Relaxed structures: Fm-3m Cs2SnCl6(100) on F-43m BP(100)

2 cells of Cs2SnCl6(100) on 10 of BP(100), with [010] along [02-1]; the film is strained by −1.6% and −1.6% in the plane and +1.6% along its normal. The learned potential PET-MAD placed the film on the substrate, for up to three pairs of terminations. DFT then relaxed up to 6 Å on each side of the interface, with the rest of the substrate held and the rest of the film rigid, and the same atoms of each slab alone.

The interface (100 B, 48 Cl, 16 Cs, 100 P and 8 Sn atoms), relaxed in r2SCAN+rVV10:
272
Lattice="-3.201 9.6031 0 -9.6031 -3.201 0 0 0 60.48" pbc="T T F"
P -6.401 -1.608 6.925
P -9.602 1.593 6.925
P -3.2 1.593 6.925
P -6.401 4.794 6.925
P -3.2 7.995 6.925
B -7.53 -1.601 8.395
B -5.274 -1.599 8.398
B -10.731 1.6 8.395
B -8.474 1.602 8.398
B -4.329 1.6 8.395
B -2.072 1.602 8.398
B -11.676 4.803 8.398
B -7.53 4.801 8.395
B -5.274 4.803 8.398
B -4.329 8.002 8.395
P -8.001 0 9.372
P -4.801 0 9.374
P -1.599 0 9.372
P -11.202 3.201 9.372
P -8.002 3.201 9.374
P -4.8 3.201 9.372
P -1.599 3.201 9.374
P -11.203 6.402 9.374
P -8.001 6.402 9.372
P -4.801 6.402 9.374
B -9.602 -3.157 10.528
B -9.602 -0.045 10.529
B -6.401 0.044 10.528
B -3.2 -0.045 10.529
B -9.602 3.245 10.528
B -6.401 3.156 10.529
B -3.2 3.245 10.528
B -9.602 6.357 10.529
B -6.401 6.446 10.528
B -3.2 6.357 10.529
P -6.401 -1.601 11.641
P -9.602 1.6 11.641
P -3.2 1.6 11.641
P -6.401 4.801 11.641
P -3.2 8.002 11.641
P -9.603 -1.602 11.679
P -6.402 1.6 11.679
P -9.603 4.8 11.679
P -3.201 4.8 11.679
P -6.402 8.001 11.679
B -8.003 -1.6 12.791
B -4.802 -1.601 12.791
B -8.003 1.6 12.791
B -4.802 1.601 12.791
B -1.601 1.6 12.791
B -11.204 4.802 12.791
B -8.003 4.802 12.791
B -4.802 4.802 12.791
B -1.6 4.802 12.791
B -4.802 8.003 12.791
P -8.003 0 13.923
P -4.802 0 13.923
P -1.6 0 13.923
P -11.204 3.201 13.923
P -8.003 3.201 13.923
P -4.802 3.201 13.923
P -1.601 3.201 13.923
P -11.204 6.402 13.923
P -8.003 6.402 13.923
P -4.802 6.402 13.923
B -9.603 0 15.055
B -6.402 0 15.055
B -3.201 0 15.055
B 0 0 15.055
B -9.603 3.201 15.055
B -6.402 3.201 15.055
B -3.201 3.201 15.055
B -9.603 6.402 15.055
B -6.402 6.402 15.055
B -3.201 6.402 15.055
P -9.603 -1.6 16.187
P -6.402 -1.6 16.187
P -9.603 1.601 16.187
P -6.402 1.6 16.187
P -3.201 1.601 16.187
P -9.603 4.802 16.187
P -6.402 4.802 16.187
P -3.201 4.802 16.187
P -6.402 8.003 16.187
P -3.201 8.003 16.187
B -8.003 -1.6 17.318
B -4.802 -1.601 17.318
B -8.003 1.6 17.318
B -4.802 1.601 17.318
B -1.601 1.6 17.318
B -11.204 4.802 17.318
B -8.003 4.802 17.318
B -4.802 4.802 17.318
B -1.6 4.802 17.318
B -4.802 8.003 17.318
P -8.003 0 18.45
P -4.802 0 18.45
P -1.6 0 18.45
P -11.204 3.201 18.45
P -8.003 3.201 18.45
P -4.802 3.201 18.45
P -1.601 3.201 18.45
P -11.204 6.402 18.45
P -8.003 6.402 18.45
P -4.802 6.402 18.45
B -9.603 0 19.582
B -6.402 0 19.582
B -3.201 0 19.582
B 0 0 19.582
B -9.603 3.201 19.582
B -6.402 3.201 19.582
B -3.201 3.201 19.582
B -9.603 6.402 19.582
B -6.402 6.402 19.582
B -3.201 6.402 19.582
P -9.603 -1.6 20.714
P -6.402 -1.6 20.714
P -9.603 1.601 20.714
P -6.402 1.6 20.714
P -3.201 1.601 20.714
P -9.603 4.802 20.714
P -6.402 4.802 20.714
P -3.201 4.802 20.714
P -6.402 8.003 20.714
P -3.201 8.003 20.714
B -8.003 -1.6 21.845
B -4.802 -1.601 21.845
B -8.003 1.6 21.845
B -4.802 1.601 21.845
B -1.601 1.6 21.845
B -11.204 4.802 21.845
B -8.003 4.802 21.845
B -4.802 4.802 21.845
B -1.6 4.802 21.845
B -4.802 8.003 21.845
P -8.003 0 22.977
P -4.802 0 22.977
P -1.6 0 22.977
P -11.204 3.201 22.977
P -8.003 3.201 22.977
P -4.802 3.201 22.977
P -1.601 3.201 22.977
P -11.204 6.402 22.977
P -8.003 6.402 22.977
P -4.802 6.402 22.977
B -9.6 -0.01 24.115
B -6.398 0.005 24.107
B -3.195 -0.002 24.105
B -0.004 0.013 24.1
B -9.599 3.208 24.111
B -6.407 3.196 24.12
B -3.195 3.218 24.114
B -9.599 6.39 24.111
B -6.408 6.406 24.121
B -3.206 6.391 24.1
P -6.382 -1.604 25.22
P -9.584 1.601 25.224
P -3.178 1.609 25.217
P -3.215 8.003 25.185
P -9.602 -1.605 25.275
P -6.4 1.596 25.261
P -9.62 4.797 25.272
P -6.417 4.801 25.26
P -3.21 4.812 25.279
P -6.409 8.011 25.256
B -4.745 1.616 26.331
B -4.766 8.007 26.327
B -7.943 -1.632 26.354
B -4.822 -1.572 26.402
B -11.147 1.628 26.359
B -8.021 1.567 26.408
B -1.629 1.614 26.425
B -11.289 4.797 26.362
B -8.004 4.795 26.407
B -4.849 4.808 26.435
P -7.996 -0.086 27.54
P -1.618 -0.062 27.531
P -4.804 0.084 27.523
P -4.803 3.141 27.549
P -11.229 3.209 27.527
P -11.232 6.389 27.517
P -4.815 6.478 27.546
P -8.019 3.18 27.574
P -1.603 3.286 27.553
P -8.023 6.412 27.561
B -9.625 -2.787 28.54
B -9.611 -0.434 28.548
B -6.404 0.434 28.545
B -9.642 3.636 28.547
B -9.648 5.975 28.54
B -3.228 -0.42 28.551
B -6.399 2.726 28.559
B -3.215 3.656 28.566
B -3.222 5.981 28.556
B -6.417 6.87 28.563
P -6.905 1.567 29.916
P -0.547 1.595 29.873
P -9.129 4.818 29.882
P -3.789 4.819 29.89
P -7.007 8.027 29.887
Cl -4.946 1.554 32.629
Cl -11.298 4.745 32.635
Cs -1.776 -0.149 32.841
Cs -8.109 3.174 32.951
Cl -8.908 -2.527 35.122
Sn -4.916 1.56 35.138
Cl -2.599 2.318 35.111
Sn -11.316 4.772 35.135
Cl -4.165 -0.763 35.16
Cl -7.23 0.787 35.188
Cl -10.545 2.454 35.186
Cl -5.663 3.884 35.171
Cl -9.008 5.566 35.173
Cl -4.021 7.17 35.157
Cl -4.893 1.569 37.602
Cl -11.324 4.786 37.601
Cs -6.517 -1.63 37.769
Cs -1.708 -0.029 37.79
Cs -8.11 3.177 37.807
Cs -3.305 4.769 37.765
Cl -9.713 -0.029 37.936
Cl -6.51 6.375 37.937
Cl -8.936 -2.345 40.396
Cl -4.083 -0.911 40.395
Sn -9.711 -0.027 40.396
Cl -7.392 0.746 40.395
Cl -10.486 2.29 40.395
Cl -2.426 2.398 40.397
Cl -5.735 4.057 40.396
Cl -8.829 5.599 40.397
Sn -6.51 6.375 40.396
Cl -4.191 7.148 40.395
Cl -9.711 -0.028 42.858
Cl -6.51 6.374 42.858
Cs -6.51 -1.628 43.008
Cs -1.708 -0.028 43.008
Cs -8.11 3.173 43.008
Cs -3.309 4.774 43.008
Cl -4.91 1.572 43.159
Cl -11.312 4.773 43.159
Cl -8.885 -2.511 45.62
Cl -4.135 -0.745 45.621
Cl -7.228 0.797 45.622
Sn -4.91 1.573 45.62
Cl -2.591 2.347 45.62
Cl -10.537 2.456 45.621
Cl -5.684 3.891 45.62
Sn -11.312 4.774 45.62
Cl -8.993 5.548 45.62
Cl -4.027 7.199 45.622
Cl -4.906 1.573 48.084
Cl -11.308 4.774 48.084
Cs -6.508 -1.631 48.228
Cs -3.307 4.771 48.228
Cs -1.71 -0.03 48.272
Cs -8.112 3.171 48.272
Cl -9.71 -0.033 48.445
Cl -6.509 6.369 48.445
Cl -8.932 -2.346 50.892
Cl -4.075 -0.919 50.888
Sn -9.705 -0.032 50.905
Cl -7.386 0.738 50.886
Cl -10.477 2.282 50.888
Cl -2.418 2.402 50.894
Cl -5.731 4.056 50.892
Cl -8.82 5.603 50.894
Sn -6.504 6.37 50.905
Cl -4.185 7.14 50.886
Cs -6.505 -1.629 53.215
Cs -3.304 4.773 53.215
Cl -9.701 -0.028 53.379
Cl -6.5 6.374 53.379

The strained slab of Fm-3m Cs2SnCl6(100) alone (48 Cl, 16 Cs and 8 Sn atoms), relaxed in r2SCAN+rVV10:
72
Lattice="-3.201 9.6031 0 -9.6031 -3.201 0 0 0 34.56" pbc="T T F"
Cl -4.905 1.578 6.909
Cl -11.307 4.779 6.909
Cs -1.707 -0.022 7.077
Cs -8.11 3.179 7.077
Cl -8.88 -2.504 9.394
Cl -4.129 -0.73 9.404
Cl -7.219 0.811 9.401
Sn -4.903 1.585 9.382
Cl -2.586 2.356 9.393
Cl -10.531 2.471 9.404
Cl -5.679 3.898 9.394
Sn -11.305 4.786 9.382
Cl -8.989 5.557 9.393
Cl -4.018 7.213 9.401
Cl -4.901 1.589 11.842
Cl -11.303 4.79 11.842
Cs -6.502 -1.612 12.014
Cs -3.301 4.79 12.014
Cs -1.698 -0.01 12.06
Cs -8.1 3.191 12.06
Cl -9.705 -0.011 12.204
Cl -6.504 6.391 12.204
Cl -8.928 -2.326 14.668
Cl -4.075 -0.891 14.668
Sn -9.703 -0.008 14.668
Cl -7.384 0.766 14.667
Cl -10.477 2.31 14.668
Cl -2.418 2.417 14.669
Cl -5.727 4.076 14.668
Cl -8.82 5.618 14.669
Sn -6.502 6.394 14.668
Cl -4.183 7.168 14.667
Cl -9.702 -0.009 17.13
Cl -6.501 6.393 17.13
Cs -6.502 -1.608 17.28
Cs -1.699 -0.008 17.28
Cs -8.101 3.193 17.28
Cs -3.301 4.794 17.28
Cl -4.901 1.591 17.432
Cl -11.303 4.792 17.432
Cl -8.877 -2.492 19.892
Cl -4.126 -0.725 19.893
Cl -7.219 0.817 19.894
Sn -4.901 1.593 19.893
Cl -2.582 2.366 19.892
Cl -10.528 2.476 19.893
Cl -5.675 3.91 19.892
Sn -11.303 4.794 19.893
Cl -8.984 5.567 19.892
Cl -4.019 7.219 19.894
Cl -4.897 1.592 22.357
Cl -11.3 4.793 22.357
Cs -6.499 -1.612 22.5
Cs -1.701 -0.01 22.544
Cs -8.103 3.191 22.544
Cs -3.298 4.79 22.5
Cl -9.701 -0.014 22.717
Cl -6.5 6.388 22.717
Cl -8.924 -2.327 25.164
Cl -4.066 -0.899 25.16
Sn -9.696 -0.012 25.177
Cl -7.377 0.757 25.158
Cl -10.468 2.302 25.16
Cl -2.409 2.421 25.167
Cl -5.723 4.075 25.164
Cl -8.812 5.622 25.167
Sn -6.495 6.39 25.177
Cl -4.176 7.159 25.158
Cs -6.497 -1.609 27.487
Cs -3.295 4.793 27.487
Cl -9.692 -0.009 27.651
Cl -6.491 6.393 27.651

The interface (100 B, 48 Cl, 16 Cs, 100 P and 8 Sn atoms), relaxed in r2SCAN+rVV10:
272
Lattice="-3.201 9.6031 0 -9.6031 -3.201 0 0 0 60.48" pbc="T T F"
B -6.408 -0.004 7.853
B -9.609 3.197 7.853
B -3.207 3.197 7.853
B -6.408 6.398 7.853
B -3.207 9.599 7.853
P -6.4 -1.749 8.131
P -9.604 -1.46 8.128
P -9.601 1.452 8.131
P -3.199 1.452 8.131
P -6.403 1.741 8.128
P -6.4 4.653 8.131
P -9.604 4.942 8.128
P -3.202 4.942 8.128
P -3.199 7.854 8.131
P -6.403 8.143 8.128
B -8.003 -1.602 9.324
B -4.799 -1.599 9.326
B -8 1.602 9.326
B -4.802 1.599 9.324
B -1.598 1.602 9.326
B -11.201 4.803 9.326
B -8.003 4.8 9.324
B -4.799 4.803 9.326
B -1.601 4.8 9.324
B -4.802 8.001 9.324
P -8.004 0 10.468
P -4.797 0 10.47
P -1.602 0 10.468
P -11.205 3.201 10.468
P -7.998 3.201 10.47
P -4.803 3.201 10.468
P -1.596 3.201 10.47
P -11.199 6.402 10.47
P -8.004 6.402 10.468
P -4.797 6.402 10.47
B -9.602 0.001 11.594
B -6.402 0 11.594
B -3.2 0.001 11.594
B 0 0 11.594
B -9.603 3.201 11.594
B -6.401 3.202 11.594
B -3.201 3.201 11.594
B -9.602 6.403 11.594
B -6.402 6.402 11.594
B -3.2 6.403 11.594
P -9.603 -1.6 12.725
P -6.402 -1.6 12.725
P -9.603 1.601 12.725
P -6.402 1.6 12.725
P -3.201 1.601 12.725
P -9.603 4.802 12.725
P -6.402 4.802 12.725
P -3.201 4.802 12.725
P -6.402 8.003 12.725
P -3.201 8.003 12.725
B -8.003 -1.6 13.857
B -4.802 -1.601 13.857
B -8.003 1.6 13.857
B -4.802 1.601 13.857
B -1.601 1.6 13.857
B -11.204 4.802 13.857
B -8.003 4.802 13.857
B -4.802 4.802 13.857
B -1.6 4.802 13.857
B -4.802 8.003 13.857
P -8.003 0 14.988
P -4.802 0 14.988
P -1.6 0 14.988
P -11.204 3.201 14.988
P -8.003 3.201 14.988
P -4.802 3.201 14.988
P -1.601 3.201 14.988
P -11.204 6.402 14.988
P -8.003 6.402 14.988
P -4.802 6.402 14.988
B -9.603 0 16.12
B -6.402 0 16.12
B -3.201 0 16.12
B 0 0 16.12
B -9.603 3.201 16.12
B -6.402 3.201 16.12
B -3.201 3.201 16.12
B -9.603 6.402 16.12
B -6.402 6.402 16.12
B -3.201 6.402 16.12
P -9.603 -1.6 17.252
P -6.402 -1.6 17.252
P -9.603 1.601 17.252
P -6.402 1.6 17.252
P -3.201 1.601 17.252
P -9.603 4.802 17.252
P -6.402 4.802 17.252
P -3.201 4.802 17.252
P -6.402 8.003 17.252
P -3.201 8.003 17.252
B -8.003 -1.6 18.384
B -4.802 -1.601 18.384
B -8.003 1.6 18.384
B -4.802 1.601 18.384
B -1.601 1.6 18.384
B -11.204 4.802 18.384
B -8.003 4.802 18.384
B -4.802 4.802 18.384
B -1.6 4.802 18.384
B -4.802 8.003 18.384
P -8.003 0 19.515
P -4.802 0 19.515
P -1.6 0 19.515
P -11.204 3.201 19.515
P -8.003 3.201 19.515
P -4.802 3.201 19.515
P -1.601 3.201 19.515
P -11.204 6.402 19.515
P -8.003 6.402 19.515
P -4.802 6.402 19.515
B -9.603 0 20.647
B -6.402 0 20.647
B -3.201 0 20.647
B 0 0 20.647
B -9.603 3.201 20.647
B -6.402 3.201 20.647
B -3.201 3.201 20.647
B -9.603 6.402 20.647
B -6.402 6.402 20.647
B -3.201 6.402 20.647
P -9.603 -1.6 21.779
P -6.402 -1.6 21.779
P -9.603 1.601 21.779
P -6.402 1.6 21.779
P -3.201 1.601 21.779
P -9.603 4.802 21.779
P -6.402 4.802 21.779
P -3.201 4.802 21.779
P -6.402 8.003 21.779
P -3.201 8.003 21.779
B -8.003 -1.6 22.91
B -4.802 -1.601 22.91
B -8.003 1.6 22.91
B -4.802 1.601 22.91
B -1.601 1.6 22.91
B -11.204 4.802 22.91
B -8.003 4.802 22.91
B -4.802 4.802 22.91
B -1.6 4.802 22.91
B -4.802 8.003 22.91
P -8.003 0 24.044
P -4.801 0 24.044
P -1.6 0 24.045
P -11.204 3.201 24.045
P -8.002 3.202 24.045
P -4.802 3.201 24.045
P -1.601 3.2 24.045
P -11.203 6.402 24.045
P -8.004 6.401 24.045
P -4.801 6.402 24.045
B -9.604 -0.001 25.179
B -6.402 0 25.172
B -3.201 0.001 25.179
B 0.001 -0.001 25.175
B -9.602 3.204 25.174
B -6.402 3.202 25.18
B -3.202 3.202 25.175
B -9.604 6.402 25.18
B -6.403 6.399 25.173
B -3.201 6.402 25.181
P -9.603 -1.606 26.314
P -6.404 -1.596 26.31
P -9.603 1.606 26.305
P -6.402 1.596 26.309
P -3.203 1.607 26.314
P -9.604 4.799 26.317
P -6.404 4.805 26.317
P -3.203 4.797 26.314
P -6.404 7.996 26.305
P -3.199 8.006 26.313
B -8.001 -1.607 27.445
B -4.804 -1.601 27.433
B -11.201 1.598 27.433
B -8.002 1.601 27.431
B -4.805 1.607 27.446
B -1.601 1.602 27.445
B -8.003 4.805 27.449
B -4.804 4.795 27.45
B -4.805 8.003 27.43
B -11.202 4.805 27.452
P -7.852 0.002 28.676
P -4.951 -0.002 28.679
P -1.442 -0.012 28.674
P -11.048 3.194 28.682
P -8.148 3.191 28.668
P -4.646 3.198 28.698
P -1.756 3.213 28.678
P -11.354 6.405 28.696
P -7.85 6.414 28.678
P -4.948 6.407 28.672
B -9.607 -0.014 28.84
B -3.195 0.01 28.826
B -6.397 3.2 28.899
B -9.602 6.408 28.892
B -3.197 6.401 28.866
Cl -1.238 1.597 31.868
Cl -7.64 4.794 31.881
Cs -9.29 1.648 32.085
Cs -6.055 7.971 32.086
Sn -1.242 1.598 34.348
Cl -8.531 -0.823 34.359
Cl -3.561 0.826 34.359
Cl -6.879 2.478 34.373
Cl -2.03 3.913 34.371
Cl -9.969 4.041 34.383
Sn -7.644 4.796 34.369
Cl -5.325 5.562 34.378
Cl -8.422 7.112 34.375
Cl -3.667 8.883 34.364
Cl -1.243 1.596 36.811
Cl -7.644 4.798 36.827
Cs -9.25 1.595 37.003
Cs -4.443 3.194 36.966
Cs -10.851 6.404 36.966
Cs -6.045 8.002 37.002
Cl -6.046 -0.002 37.138
Cl -2.845 6.401 37.138
Cl -8.366 -0.774 39.596
Sn -6.047 -0.002 39.596
Cl -3.727 0.769 39.598
Cl -6.818 2.317 39.596
Cl -10.129 3.97 39.598
Cl -2.075 4.081 39.597
Cl -5.165 5.628 39.596
Sn -2.846 6.4 39.596
Cl -8.477 7.282 39.597
Cl -3.617 8.719 39.596
Cl -6.047 -0.002 42.058
Cl -2.846 6.4 42.058
Cs -9.248 1.598 42.208
Cs -4.446 3.2 42.209
Cs -10.848 6.401 42.209
Cs -6.047 8 42.208
Cl -1.245 1.598 42.36
Cl -7.647 4.799 42.36
Cl -8.528 -0.832 44.823
Cl -3.565 0.826 44.821
Sn -1.245 1.599 44.821
Cl -6.877 2.481 44.822
Cl -2.017 3.918 44.821
Cl -9.967 4.028 44.821
Sn -7.647 4.8 44.821
Cl -5.327 5.57 44.823
Cl -8.419 7.119 44.821
Cl -3.676 8.883 44.822
Cl -1.248 1.596 47.285
Cl -7.65 4.798 47.285
Cs -4.446 3.195 47.429
Cs -10.848 6.396 47.429
Cs -9.246 1.597 47.473
Cs -6.045 8 47.473
Cl -6.045 -0.007 47.646
Cl -2.844 6.395 47.646
Cl -8.367 -0.785 50.087
Sn -6.05 -0.009 50.106
Cl -3.736 0.767 50.095
Cl -6.82 2.306 50.089
Cl -10.138 3.968 50.095
Cl -2.078 4.078 50.093
Cl -5.165 5.617 50.087
Sn -2.849 6.393 50.106
Cl -8.48 7.279 50.093
Cl -3.619 8.708 50.089
Cs -4.45 3.196 52.415
Cs -10.852 6.397 52.415
Cl -6.055 -0.009 52.58
Cl -2.854 6.393 52.58
